Relaxed structures from a DFT study of Fe on W's site beside an adatom of H in free-standing monolayer 2H-WSe2

They can include metastable forms and reference structures, such as a clean host or a free molecule. Learned potentials proposed many of the starting structures, and made any amorphous part.

A slab (FeHSe72W35, charge +1, net moment 4 μB), relaxed in HSE06:
109
Lattice="19.7233 0 0 -9.8616 17.0809 0 0 0 19" pbc="T T F"
Se 3.309 1.91 7.167
Se 6.596 1.899 7.196
Se 9.871 1.898 7.22
Se -0.007 2.001 7.171
Se 8.227 4.749 7.213
Se 11.506 4.742 7.229
Se 14.783 4.739 7.235
Se -1.66 4.788 7.188
Se 1.657 4.808 7.17
Se 4.943 4.762 7.196
Se -3.294 7.597 7.221
Se 0 7.612 7.212
Se 3.295 7.614 7.209
Se 6.58 7.599 7.22
Se 9.86 7.592 7.229
Se 13.145 7.589 7.224
Se -4.929 10.428 7.221
Se -1.638 10.441 7.216
Se 1.65 10.45 7.225
Se 4.933 10.445 7.241
Se 11.497 10.432 7.235
Se -6.544 13.248 7.189
Se -3.269 13.273 7.212
Se 0.014 13.284 7.225
Se -8.131 16.073 7.171
Se -4.869 16.111 7.171
Se -1.62 16.127 7.209
Se 1.651 16.129 7.241
Se 13.145 1.889 7.251
Se 16.415 1.865 7.281
Se 8.209 10.439 7.251
Se 3.303 13.293 7.267
Se 6.569 13.291 7.279
Se 9.824 13.282 7.282
Se 4.934 16.123 7.279
Se 8.337 16.2 7.588
Fe 0.43 0.248 8.709
W 1.661 2.918 8.816
W 4.94 2.852 8.843
W -6.504 17.06 8.816
W 9.859 0.003 8.888
W 8.221 2.848 8.873
W 11.497 2.847 8.897
W -1.687 2.933 8.872
W 14.775 2.856 8.917
W -3.287 5.702 8.886
W 0.001 5.704 8.862
W 3.294 5.709 8.86
W 6.578 5.694 8.873
W 9.861 5.692 8.886
W 13.145 5.698 8.892
W -1.646 8.547 8.879
W 1.648 8.547 8.878
W 4.933 8.535 8.888
W 8.215 8.532 8.897
W 11.508 8.533 8.892
W 14.789 8.538 8.887
W -6.566 11.382 8.886
W -3.282 11.381 8.879
W 0 11.386 8.887
W 3.283 11.378 8.907
W 6.561 11.375 8.926
W 9.862 11.367 8.917
W -8.165 14.152 8.872
W -4.921 14.229 8.862
W -1.635 14.233 8.878
W 1.634 14.234 8.907
W -3.27 17.078 8.86
W 3.27 17.074 8.926
W 16.314 0.004 9.016
W 8.161 14.125 9.016
W 4.932 14.234 8.957
Se 0.003 1.879 10.415
Se -8.233 16.143 10.415
Se 3.282 1.894 10.476
Se 6.568 1.9 10.521
Se 4.93 4.738 10.521
Se 8.213 4.741 10.541
Se 1.651 4.759 10.523
Se -3.286 7.6 10.548
Se 0.002 7.595 10.533
Se 3.285 7.586 10.541
Se -4.922 10.434 10.548
Se -1.644 10.437 10.548
Se -3.283 13.285 10.533
Se -4.915 16.131 10.523
Se -1.649 16.132 10.541
Se 9.846 1.901 10.551
Se 13.124 1.91 10.576
Se 16.43 1.956 10.59
Se 11.498 4.749 10.554
Se -1.631 4.785 10.557
Se 14.786 4.768 10.561
Se 6.57 7.576 10.551
Se 9.863 7.582 10.554
Se 13.15 7.592 10.556
Se 1.632 10.429 10.556
Se 4.913 10.408 10.57
Se 8.216 10.41 10.576
Se 11.522 10.42 10.561
Se 9.91 13.25 10.59
Se -6.532 13.274 10.557
Se -0.013 13.279 10.556
Se 3.257 13.267 10.58
Se 1.609 16.13 10.57
Se 6.515 13.208 10.65
Se 4.835 16.118 10.65
Se 8.133 16.082 10.705
H 7.303 15.603 11.833

A slab (FeHSe72W35, charge +1), relaxed in HSE06:
109
Lattice="19.7233 0 0 -9.8616 17.0809 0 0 0 19" pbc="T T F"
Se 3.308 1.909 7.194
Se 6.596 1.901 7.217
Se 9.874 1.9 7.24
Se 0.005 1.968 7.202
Se -1.653 4.765 7.226
Se 1.654 4.797 7.194
Se 4.944 4.761 7.217
Se 8.229 4.751 7.235
Se -3.292 7.592 7.246
Se -0.001 7.606 7.234
Se 3.295 7.609 7.231
Se 6.583 7.6 7.24
Se 13.148 7.59 7.249
Se -4.932 10.433 7.245
Se -1.641 10.439 7.239
Se 1.649 10.447 7.244
Se -6.561 13.266 7.226
Se -3.274 13.276 7.234
Se 0.011 13.285 7.244
Se -8.155 16.1 7.202
Se -4.88 16.114 7.194
Se -1.624 16.129 7.231
Se 13.153 1.893 7.269
Se 16.424 1.86 7.298
Se 11.51 4.744 7.25
Se 14.79 4.737 7.258
Se 9.864 7.595 7.25
Se 4.935 10.445 7.257
Se 8.217 10.443 7.269
Se 11.498 10.439 7.258
Se 3.3 13.292 7.277
Se 6.572 13.293 7.296
Se 9.824 13.293 7.298
Se 1.652 16.131 7.257
Se 4.937 16.125 7.296
Se 8.299 16.178 7.522
Fe 0.302 0.174 8.727
W 1.662 2.908 8.844
W -6.512 17.065 8.844
W 6.585 0 8.882
W 9.861 0.004 8.906
W 8.224 2.849 8.893
W 11.503 2.848 8.917
W -1.665 2.892 8.903
W 4.944 2.854 8.867
W 14.787 2.851 8.937
W -3.285 5.695 8.911
W 0.007 5.7 8.887
W 3.293 5.702 8.882
W 6.579 5.697 8.893
W 9.864 5.695 8.907
W 13.15 5.696 8.915
W -1.644 8.544 8.902
W 1.647 8.544 8.898
W 4.935 8.537 8.906
W 8.218 8.537 8.917
W 11.509 8.539 8.915
W 14.791 8.539 8.91
W -6.571 11.388 8.911
W -3.284 11.384 8.902
W 0 11.387 8.906
W 3.285 11.381 8.922
W 6.567 11.377 8.938
W 9.863 11.379 8.937
W -8.189 14.192 8.903
W -4.922 14.236 8.886
W -1.638 14.234 8.898
W 1.638 14.234 8.921
W 3.275 17.079 8.938
W 4.927 14.231 8.965
W 8.172 14.165 9.022
W 6.492 17.075 9.022
Se 0.021 1.851 10.449
Se -8.247 16.173 10.449
Se 3.287 1.897 10.502
Se 6.571 1.901 10.543
Se 4.932 4.739 10.543
Se 1.652 4.753 10.549
Se -4.919 16.135 10.548
Se 9.851 1.901 10.57
Se 13.132 1.908 10.594
Se 16.44 1.938 10.611
Se 8.215 4.742 10.56
Se 11.502 4.749 10.576
Se -1.625 4.768 10.573
Se 14.792 4.761 10.584
Se -3.283 7.596 10.57
Se 0.004 7.592 10.556
Se 3.287 7.585 10.559
Se 6.573 7.58 10.57
Se 9.864 7.585 10.576
Se 13.152 7.593 10.578
Se -4.924 10.439 10.57
Se -1.644 10.438 10.567
Se 1.635 10.43 10.573
Se 4.917 10.413 10.585
Se 8.219 10.418 10.594
Se 11.52 10.429 10.584
Se 6.524 13.219 10.648
Se -6.544 13.288 10.573
Se -3.284 13.287 10.556
Se -0.011 13.281 10.573
Se 3.26 13.269 10.596
Se 9.899 13.268 10.611
Se -1.649 16.134 10.559
Se 1.615 16.131 10.585
Se 4.849 16.121 10.648
Se 8.125 16.078 10.776
H 7.201 15.544 11.806

A slab (FeHSe72W35, net moment 3 μB), relaxed in HSE06:
109
Lattice="19.7233 0 0 -9.8616 17.0809 0 0 0 19" pbc="T T F"
Se 3.288 1.895 7.218
Se 6.586 1.897 7.221
Se 9.87 1.897 7.241
Se 0.001 1.994 7.207
Se 8.223 4.747 7.239
Se 11.507 4.742 7.25
Se -1.655 4.775 7.229
Se 1.652 4.811 7.196
Se 4.936 4.756 7.221
Se -3.293 7.598 7.244
Se -0.002 7.614 7.235
Se 3.294 7.613 7.236
Se 6.578 7.597 7.243
Se -4.932 10.434 7.245
Se -1.64 10.442 7.242
Se 1.65 10.45 7.246
Se -6.573 13.269 7.24
Se -3.276 13.273 7.237
Se 0.012 13.285 7.245
Se -8.163 16.093 7.218
Se -4.876 16.104 7.193
Se -1.625 16.126 7.236
Se 13.15 1.891 7.269
Se 16.418 1.867 7.284
Se 14.789 4.74 7.256
Se 9.862 7.592 7.25
Se 13.147 7.59 7.251
Se 4.935 10.448 7.256
Se 8.213 10.437 7.273
Se 11.5 10.433 7.262
Se 3.305 13.293 7.278
Se 6.589 13.299 7.299
Se 9.825 13.266 7.281
Se 1.653 16.129 7.257
Se 4.942 16.128 7.291
Se 8.334 16.2 7.548
Fe 0.359 0.217 8.772
W 9.863 0.001 8.906
W 8.218 2.843 8.895
W 11.498 2.847 8.915
W 1.635 2.934 8.853
W 4.937 2.851 8.871
W 14.786 2.853 8.932
W 18.038 2.896 8.9
W -3.289 5.706 8.909
W 0.008 5.713 8.889
W 3.292 5.706 8.887
W 6.572 5.693 8.896
W 9.862 5.692 8.907
W 13.147 5.694 8.913
W -4.931 8.542 8.91
W -1.646 8.547 8.903
W 1.644 8.55 8.901
W 4.933 8.542 8.908
W 8.217 8.528 8.918
W 11.505 8.532 8.915
W -6.565 11.381 8.914
W -3.286 11.382 8.904
W 0.002 11.39 8.908
W 3.287 11.381 8.922
W 6.56 11.378 8.938
W 9.864 11.373 8.939
W -4.915 14.237 8.892
W -1.637 14.229 8.901
W 1.639 14.234 8.922
W 11.491 14.165 8.913
W -6.504 17.026 8.854
W -3.28 17.077 8.885
W 3.275 17.073 8.937
W 16.351 0.015 9.008
W 8.221 14.14 9.014
W 4.933 14.236 8.961
Se 0.008 1.896 10.465
Se 3.271 1.887 10.494
Se 6.565 1.898 10.545
Se 4.927 4.735 10.547
Se -8.231 16.16 10.458
Se 9.849 1.899 10.569
Se 13.132 1.906 10.588
Se 16.431 1.942 10.609
Se 8.212 4.739 10.559
Se 11.5 4.746 10.574
Se -1.632 4.775 10.569
Se 1.65 4.771 10.558
Se 14.79 4.762 10.579
Se -3.285 7.6 10.571
Se 0.001 7.601 10.56
Se 3.286 7.591 10.56
Se 6.569 7.577 10.57
Se 9.862 7.581 10.576
Se 13.152 7.59 10.575
Se -4.924 10.437 10.574
Se -1.643 10.44 10.568
Se 1.637 10.435 10.574
Se 4.918 10.418 10.587
Se 8.214 10.412 10.59
Se 11.522 10.42 10.583
Se 6.541 13.23 10.639
Se 9.898 13.237 10.632
Se -6.553 13.286 10.57
Se -3.283 13.283 10.56
Se -0.008 13.282 10.574
Se 3.268 13.273 10.592
Se -4.908 16.124 10.561
Se -1.647 16.132 10.558
Se 1.619 16.13 10.585
Se 4.862 16.123 10.643
Se 8.166 16.093 10.701
H 7.31 15.598 11.807

A slab (FeHSe72W35, net moment 3 μB), relaxed in HSE06:
109
Lattice="19.7233 0 0 -9.8616 17.0809 0 0 0 19" pbc="T T F"
Se 6.567 1.889 7.734
Se 9.85 1.897 7.7
Se 13.135 1.897 7.681
Se 16.433 1.894 7.682
Se -0.003 1.981 7.693
Se 4.931 4.733 7.721
Se 8.213 4.741 7.71
Se 11.497 4.748 7.696
Se -1.653 4.805 7.66
Se 1.654 4.772 7.693
Se 14.785 4.756 7.681
Se -3.295 7.613 7.694
Se 0.002 7.611 7.695
Se 3.293 7.596 7.705
Se 6.576 7.589 7.712
Se 9.86 7.594 7.711
Se 13.143 7.599 7.703
Se 1.642 10.442 7.701
Se 4.935 10.436 7.707
Se 8.225 10.437 7.728
Se 11.508 10.442 7.74
Se -4.937 10.451 7.718
Se -1.65 10.45 7.705
Se -3.309 13.294 7.747
Se -0.012 13.284 7.704
Se 3.28 13.274 7.699
Se 6.582 13.275 7.71
Se -1.654 16.127 7.718
Se 1.626 16.126 7.694
Se 4.882 16.106 7.658
Se 8.178 16.102 7.706
Se 3.294 1.853 7.765
Se -6.593 13.307 7.778
Se 9.904 13.275 7.761
Se -4.944 16.123 7.766
Se -8.332 16.201 8.041
Fe 19.374 0.207 9.27
W -1.647 2.931 9.321
W 14.783 2.852 9.333
W -3.294 5.707 9.345
W 6.501 17.034 9.325
W 3.278 17.077 9.345
W 9.862 0.001 9.365
W 4.934 2.848 9.401
W 8.222 2.846 9.376
W 11.502 2.844 9.353
W 1.68 2.905 9.373
W -0.008 5.712 9.352
W 3.287 5.705 9.372
W 6.574 5.693 9.375
W 9.86 5.692 9.366
W 13.149 5.693 9.354
W -1.645 8.549 9.359
W 1.645 8.547 9.363
W 4.931 8.542 9.371
W 8.217 8.532 9.377
W 11.505 8.529 9.379
W 14.789 8.542 9.367
W -6.559 11.377 9.405
W -3.285 11.379 9.385
W -0.001 11.388 9.367
W 3.286 11.382 9.364
W 6.565 11.382 9.379
W 9.859 11.374 9.409
W -4.931 14.235 9.437
W -1.636 14.232 9.384
W 1.638 14.229 9.36
W 4.918 14.238 9.357
W 8.234 14.165 9.392
W -3.272 17.072 9.403
W 3.378 0 9.497
W 11.503 14.142 9.505
Se 8.205 16.151 10.945
Se -0.014 1.934 10.956
Se 9.873 1.899 11.027
Se 13.154 1.899 11.004
Se 16.441 1.892 10.964
Se 8.222 4.746 11.034
Se 11.51 4.739 11.017
Se 14.793 4.738 11.006
Se -1.655 4.775 11.019
Se 1.631 4.784 11.038
Se 4.932 4.761 11.043
Se -3.287 7.591 11.019
Se -0.003 7.602 11.019
Se 3.285 7.601 11.031
Se 6.57 7.589 11.036
Se 9.86 7.58 11.037
Se 13.153 7.577 11.029
Se -1.634 10.432 11.034
Se 1.643 10.439 11.027
Se 4.922 10.436 11.036
Se 8.199 10.417 11.048
Se 0.011 13.28 11.034
Se 3.282 13.282 11.02
Se 6.549 13.283 11.04
Se -1.612 16.128 11.046
Se 1.647 16.131 11.017
Se 4.901 16.126 11.026
Se 3.287 1.938 11.082
Se 6.593 1.906 11.053
Se -4.915 10.413 11.05
Se 11.51 10.409 11.056
Se -6.528 13.211 11.122
Se 9.825 13.231 11.112
Se -3.26 13.267 11.058
Se -4.833 16.119 11.126
H -9.182 16.765 11.186
Se -7.944 15.961 11.342

A slab (FeHSe72W35, net moment 5 μB), relaxed in HSE06:
109
Lattice="19.7233 0 0 -9.8616 17.0809 0 0 0 19" pbc="T T F"
Se 3.274 1.885 7.248
Se -0.029 2.019 7.227
Se -1.668 4.806 7.246
Se 1.648 4.807 7.232
Se -8.082 16.027 7.172
Se -4.859 16.102 7.234
Se 6.583 1.895 7.252
Se 9.865 1.898 7.275
Se 13.142 1.894 7.3
Se 16.417 1.883 7.329
Se 4.93 4.749 7.253
Se 8.218 4.745 7.27
Se 11.502 4.744 7.284
Se 14.781 4.747 7.289
Se -3.296 7.606 7.277
Se -0.001 7.616 7.268
Se 3.293 7.612 7.264
Se 6.576 7.594 7.273
Se 9.859 7.59 7.281
Se 13.145 7.591 7.283
Se -4.923 10.428 7.275
Se -1.635 10.442 7.274
Se 1.652 10.45 7.276
Se 4.936 10.446 7.284
Se 8.214 10.437 7.299
Se 11.503 10.429 7.289
Se -6.552 13.243 7.273
Se -3.265 13.268 7.268
Se 0.017 13.284 7.277
Se 3.305 13.292 7.308
Se 6.588 13.3 7.322
Se 9.839 13.268 7.305
Se -1.618 16.123 7.267
Se 1.652 16.131 7.291
Se 4.925 16.127 7.308
Se 8.292 16.198 7.537
Fe 0.371 0.073 8.773
W 9.862 0.002 8.94
W 4.928 2.84 8.902
W 8.212 2.843 8.927
W 11.493 2.847 8.949
W 1.624 2.922 8.881
W -1.687 2.954 8.928
W -3.294 5.716 8.942
W -0.003 5.713 8.92
W 3.288 5.708 8.916
W 6.567 5.69 8.926
W 9.855 5.692 8.94
W 13.142 5.699 8.947
W -4.932 8.543 8.944
W -1.644 8.55 8.936
W 4.932 8.541 8.937
W 8.214 8.529 8.946
W 11.503 8.532 8.946
W 1.648 8.55 8.932
W -6.556 11.365 8.945
W -3.279 11.379 8.938
W 0.006 11.389 8.94
W -4.903 14.224 8.922
W -1.631 14.227 8.934
W 11.517 14.166 8.933
W -6.513 17.013 8.883
W -3.265 17.077 8.917
W 16.319 -0.001 9.032
W 14.772 2.86 8.965
W 3.29 11.381 8.952
W 6.562 11.379 8.963
W 9.867 11.373 8.962
W 8.222 14.145 9.031
W 1.642 14.233 8.954
W 4.934 14.242 8.987
W 3.275 17.078 8.97
Se -0.02 1.927 10.512
Se 3.254 1.874 10.522
Se 6.559 1.896 10.578
Se 9.844 1.9 10.602
Se 13.125 1.909 10.623
Se 16.432 1.947 10.624
Se 4.92 4.729 10.575
Se 8.205 4.739 10.591
Se 11.494 4.749 10.606
Se -1.644 4.8 10.614
Se 1.646 4.766 10.58
Se 14.783 4.767 10.614
Se -3.287 7.607 10.605
Se 0.004 7.601 10.59
Se 3.287 7.59 10.592
Se 6.567 7.577 10.599
Se 9.857 7.582 10.607
Se 13.147 7.593 10.609
Se -4.917 10.433 10.609
Se -1.637 10.439 10.602
Se 1.641 10.434 10.606
Se 4.922 10.419 10.615
Se 8.215 10.417 10.615
Se 11.519 10.42 10.612
Se 9.908 13.245 10.646
Se -6.544 13.268 10.595
Se -3.275 13.279 10.595
Se -0.002 13.28 10.608
Se 3.274 13.272 10.621
Se -8.157 16.103 10.557
Se -4.896 16.122 10.582
Se -1.642 16.128 10.593
Se 1.619 16.13 10.617
Se 6.549 13.235 10.659
Se 4.853 16.12 10.683
Se 8.167 16.099 10.705
H 7.337 15.601 11.828

A slab (FeHSe72W35, net moment 1 μB), relaxed in HSE06:
109
Lattice="19.7233 0 0 -9.8616 17.0809 0 0 0 19" pbc="T T F"
Se 3.293 1.901 7.226
Se 6.589 1.896 7.244
Se 0.008 2.025 7.201
Se -1.652 4.785 7.247
Se 1.657 4.822 7.213
Se 4.94 4.759 7.241
Se -4.896 16.111 7.219
Se 9.875 1.895 7.266
Se 13.161 1.89 7.291
Se 16.438 1.857 7.314
Se 8.229 4.745 7.261
Se 11.514 4.739 7.276
Se 14.796 4.735 7.281
Se -3.292 7.602 7.271
Se -0.001 7.622 7.256
Se 3.297 7.618 7.255
Se 6.582 7.595 7.266
Se 9.867 7.587 7.275
Se 13.152 7.587 7.277
Se -4.935 10.438 7.273
Se -1.643 10.448 7.267
Se 4.936 10.447 7.277
Se 8.216 10.429 7.295
Se 11.503 10.429 7.29
Se 1.65 10.455 7.269
Se 9.824 13.25 7.305
Se -6.585 13.274 7.265
Se -3.285 13.28 7.265
Se 0.01 13.289 7.27
Se 3.306 13.293 7.299
Se 6.594 13.295 7.323
Se -8.203 16.1 7.252
Se -1.63 16.129 7.26
Se 1.657 16.13 7.283
Se 4.95 16.123 7.316
Se 8.335 16.18 7.544
Fe 0.299 0.251 8.748
W 9.863 0.002 8.931
W 8.222 2.843 8.918
W 11.508 2.842 8.94
W -1.659 2.91 8.916
W 1.65 2.939 8.861
W 4.936 2.853 8.89
W -3.284 5.705 8.934
W 0.01 5.719 8.908
W 3.295 5.713 8.905
W 6.576 5.69 8.917
W 9.866 5.688 8.932
W 13.156 5.69 8.94
W -4.93 8.544 8.938
W 4.935 8.542 8.929
W 8.22 8.524 8.941
W 11.51 8.526 8.942
W -1.644 8.553 8.928
W 1.648 8.553 8.922
W -6.566 11.387 8.941
W -3.288 11.386 8.931
W 0.001 11.394 8.932
W 3.29 11.383 8.944
W -4.931 14.243 8.917
W -1.64 14.234 8.925
W 1.643 14.233 8.945
W 11.472 14.154 8.939
W -6.526 17.048 8.872
W -3.288 17.078 8.908
W 14.797 2.846 8.956
W 6.563 11.371 8.958
W 9.861 11.363 8.965
W 8.229 14.134 9.043
W 4.935 14.232 8.984
W 3.286 17.077 8.959
W 6.524 17.062 9.027
Se 0.022 1.896 10.476
Se 3.27 1.895 10.515
Se -8.297 16.187 10.453
Se 6.563 1.899 10.565
Se 9.853 1.897 10.592
Se 13.144 1.904 10.614
Se 16.459 1.926 10.619
Se 4.928 4.737 10.566
Se 8.214 4.736 10.583
Se 11.506 4.742 10.598
Se -1.624 4.781 10.591
Se 1.653 4.773 10.572
Se 14.8 4.754 10.605
Se -3.282 7.602 10.596
Se 0.005 7.605 10.582
Se 3.289 7.594 10.582
Se 6.57 7.574 10.591
Se 9.865 7.576 10.602
Se 13.156 7.586 10.603
Se -4.925 10.441 10.601
Se -1.643 10.445 10.593
Se 1.638 10.438 10.596
Se 4.919 10.417 10.609
Se 8.211 10.404 10.616
Se 11.523 10.416 10.608
Se -6.566 13.296 10.598
Se -3.291 13.291 10.582
Se -0.009 13.286 10.598
Se 3.271 13.272 10.616
Se -4.933 16.136 10.58
Se -1.653 16.135 10.581
Se 1.625 16.131 10.605
Se 6.543 13.22 10.66
Se 9.898 13.221 10.663
Se 4.875 16.122 10.661
Se 8.169 16.063 10.775
H 7.231 15.533 11.799

A slab (FeHSe72W35, charge -1, net moment 2 μB), relaxed in r2SCAN+rVV10:
109
Lattice="19.7951 0 0 -9.8975 17.143 0 0 0 19" pbc="T T F"
Se 3.299 1.904 7.211
Se 6.61 1.9 7.232
Se -0.012 1.966 7.217
Se -1.662 4.772 7.248
Se 1.65 4.812 7.205
Se 4.951 4.773 7.232
Se 3.303 7.638 7.249
Se -6.595 13.316 7.248
Se -8.202 16.149 7.219
Se -4.904 16.164 7.205
Se -1.631 16.183 7.249
Se 9.906 1.901 7.259
Se 13.198 1.897 7.29
Se 16.467 1.874 7.302
Se 8.253 4.764 7.253
Se 11.55 4.759 7.27
Se 14.844 4.754 7.282
Se -3.304 7.619 7.265
Se -0.004 7.634 7.253
Se 6.601 7.627 7.259
Se 9.898 7.621 7.27
Se 13.196 7.617 7.273
Se -4.95 10.471 7.265
Se -1.646 10.477 7.26
Se 1.657 10.488 7.262
Se 4.955 10.491 7.274
Se 8.243 10.48 7.29
Se 11.54 10.476 7.282
Se -3.288 13.321 7.253
Se 0.014 13.332 7.262
Se 3.323 13.346 7.297
Se 9.858 13.322 7.302
Se 6.619 13.361 7.317
Se 1.666 16.187 7.274
Se 4.984 16.193 7.317
Se 8.413 16.285 7.576
Fe 0.375 0.217 8.727
W 1.641 2.92 8.855
W 4.948 2.856 8.879
W 8.245 2.852 8.91
W 11.539 2.856 8.937
W 18.079 2.888 8.924
W -3.292 5.722 8.934
W 0.008 5.721 8.905
W 3.295 5.722 8.898
W 6.594 5.713 8.91
W 9.896 5.712 8.928
W 13.194 5.716 8.938
W -4.946 8.572 8.934
W -1.651 8.576 8.924
W 1.65 8.579 8.918
W 4.948 8.573 8.925
W 8.244 8.563 8.937
W 11.548 8.566 8.938
W -6.587 11.43 8.934
W -3.296 11.423 8.924
W 0.003 11.429 8.927
W 3.299 11.425 8.941
W 11.541 14.211 8.924
W -4.939 14.288 8.905
W -1.643 14.281 8.918
W 1.647 14.285 8.942
W -6.547 17.102 8.855
W -3.294 17.134 8.898
W 0.001 17.14 8.925
W 16.436 0.033 9.04
W 14.838 2.858 8.96
W 6.587 11.427 8.957
W 9.896 11.419 8.96
W 8.248 14.216 9.04
W 4.958 14.29 8.985
W 3.293 17.132 8.958
Se 0.008 1.832 10.447
Se -8.307 16.233 10.446
Se 3.278 1.891 10.507
Se 6.581 1.901 10.558
Se 9.88 1.903 10.589
Se 13.176 1.909 10.614
Se 4.938 4.747 10.559
Se -1.631 4.774 10.593
Se 1.65 4.761 10.569
Se 8.236 4.754 10.579
Se 11.539 4.762 10.598
Se 14.845 4.779 10.606
Se -3.293 7.623 10.597
Se 0.003 7.618 10.578
Se 3.295 7.611 10.578
Se 6.589 7.604 10.589
Se 9.895 7.61 10.598
Se 13.199 7.619 10.601
Se -4.941 10.478 10.597
Se -1.648 10.476 10.591
Se 1.644 10.47 10.595
Se 4.937 10.458 10.607
Se 8.242 10.454 10.614
Se 11.562 10.465 10.605
Se -6.578 13.342 10.593
Se -3.298 13.335 10.578
Se -0.008 13.33 10.595
Se 3.284 13.323 10.615
Se -4.949 16.19 10.569
Se -1.658 16.189 10.578
Se 1.628 16.188 10.607
Se 16.486 1.954 10.651
Se 6.572 13.286 10.665
Se 9.935 13.298 10.651
Se 4.895 16.189 10.665
Se 8.212 16.169 10.776
H 7.267 15.622 11.795

A slab (FeHSe72W35, charge -1, net moment 4 μB), relaxed in r2SCAN+rVV10:
109
Lattice="19.7951 0 0 -9.8975 17.143 0 0 0 19" pbc="T T F"
Se 3.269 1.886 7.249
Se 6.597 1.898 7.244
Se -0.027 2.014 7.208
Se 1.65 4.819 7.227
Se 4.943 4.763 7.244
Se -8.166 16.111 7.207
Se -4.899 16.161 7.226
Se 9.9 1.902 7.264
Se 13.196 1.901 7.291
Se 16.472 1.891 7.301
Se -1.67 4.79 7.263
Se 8.246 4.76 7.261
Se 11.546 4.759 7.274
Se 14.84 4.761 7.284
Se -3.304 7.627 7.269
Se -0.004 7.639 7.259
Se 3.302 7.639 7.257
Se 6.598 7.621 7.264
Se 9.895 7.618 7.274
Se 13.195 7.617 7.277
Se -4.944 10.467 7.269
Se -1.643 10.479 7.266
Se 1.657 10.488 7.265
Se 4.955 10.488 7.275
Se 8.245 10.475 7.291
Se 11.544 10.469 7.284
Se -6.583 13.299 7.263
Se -3.283 13.318 7.259
Se 0.015 13.333 7.265
Se 3.32 13.345 7.294
Se 9.875 13.318 7.301
Se 6.617 13.352 7.306
Se -1.63 16.181 7.257
Se 1.664 16.189 7.275
Se 4.975 16.196 7.306
Se 8.364 16.256 7.51
Fe 0.284 0.164 8.789
W 4.938 2.85 8.897
W 8.239 2.849 8.919
W 1.608 2.929 8.884
W 11.535 2.857 8.94
W 18.089 2.9 8.935
W -3.303 5.736 8.94
W 0.004 5.735 8.919
W 3.298 5.728 8.911
W 6.588 5.709 8.919
W 9.892 5.71 8.933
W 13.189 5.715 8.942
W -4.946 8.572 8.939
W -1.651 8.579 8.931
W 1.65 8.583 8.925
W 4.949 8.574 8.93
W 8.243 8.56 8.94
W 11.545 8.563 8.942
W -6.581 11.413 8.94
W -3.292 11.422 8.931
W 0.006 11.431 8.932
W 3.301 11.427 8.942
W 11.557 14.214 8.935
W -4.928 14.277 8.918
W -1.639 14.279 8.925
W 1.65 14.287 8.942
W -6.556 17.07 8.884
W -3.287 17.134 8.91
W 0.003 17.141 8.93
W 16.428 0.038 9.02
W 14.837 2.864 8.959
W 6.589 11.427 8.956
W 9.9 11.415 8.959
W 8.248 14.207 9.02
W 4.959 14.291 8.974
W 3.294 17.134 8.956
Se -0.004 1.937 10.545
Se 3.257 1.879 10.519
Se -8.221 16.17 10.543
Se 6.576 1.899 10.572
Se 9.88 1.902 10.594
Se 13.177 1.909 10.614
Se 16.484 1.953 10.644
Se 4.934 4.744 10.572
Se -1.646 4.792 10.6
Se 1.652 4.784 10.582
Se 8.233 4.752 10.586
Se 11.536 4.761 10.603
Se 14.839 4.78 10.611
Se -3.296 7.631 10.606
Se 0.002 7.629 10.59
Se 3.297 7.619 10.586
Se 6.588 7.603 10.594
Se 9.892 7.608 10.603
Se 13.197 7.618 10.605
Se -4.936 10.472 10.606
Se -1.643 10.479 10.597
Se 1.648 10.475 10.6
Se 4.94 10.462 10.608
Se 8.243 10.455 10.614
Se 11.56 10.46 10.611
Se -6.57 13.32 10.599
Se -3.289 13.329 10.59
Se -0.001 13.331 10.6
Se 3.29 13.327 10.613
Se 9.935 13.298 10.644
Se -4.927 16.18 10.582
Se -1.65 16.187 10.586
Se 1.634 16.189 10.608
Se 6.575 13.293 10.656
Se 4.902 16.189 10.656
Se 8.225 16.176 10.708
H 7.34 15.665 11.793
